Relaxed surfaces of NaIn3S5 (Pbam)

Miller indices refer to the conventional cell with roughly a = 12.7 Å, b = 16.3 Å, c = 3.9 Å. A slab's termination, or an adsorbate's site, needn't be the most stable one. Unless it was free, the lattice is the bulk crystal's, which may come from another functional.

A (010) slab (12 In, 4 Na and 20 S atoms), relaxed in r2SCAN:
36
Lattice="3.8126 0 0 0 12.5346 0 0 0 30.9143" pbc="T T F"
S 1.906 4.054 7.506
In 0 5.507 8.493
S 0 0.656 8.677
S 1.906 7.279 8.892
In 1.906 2.174 9.12
Na 0 9.252 9.589
S 0 4.738 10.843
S 1.906 10.812 10.926
In 0 0.047 11.289
In 1.906 6.376 11.467
S 1.906 1.818 11.63
S 0 8.103 12.299
Na 0 3.202 13.391
In 1.906 10.04 13.365
S 1.906 5.344 13.823
S 0 11.719 13.859
In 0 6.849 14.681
S 1.906 8.522 15.399
S 1.906 2.255 15.515
In 0 0.582 16.233
S 0 5.452 17.056
S 1.906 11.611 17.091
In 1.906 3.773 17.55
Na 0 9.469 17.524
S 0 1.836 18.615
S 1.906 8.085 19.285
In 1.906 0.109 19.447
In 0 6.314 19.626
S 1.906 4.545 19.988
S 0 11.006 20.072
Na 0 2.985 21.326
In 1.906 8.441 21.794
S 1.906 1.012 22.022
S 0 6.923 22.237
In 0 11.774 22.421
S 1.906 10.321 23.409
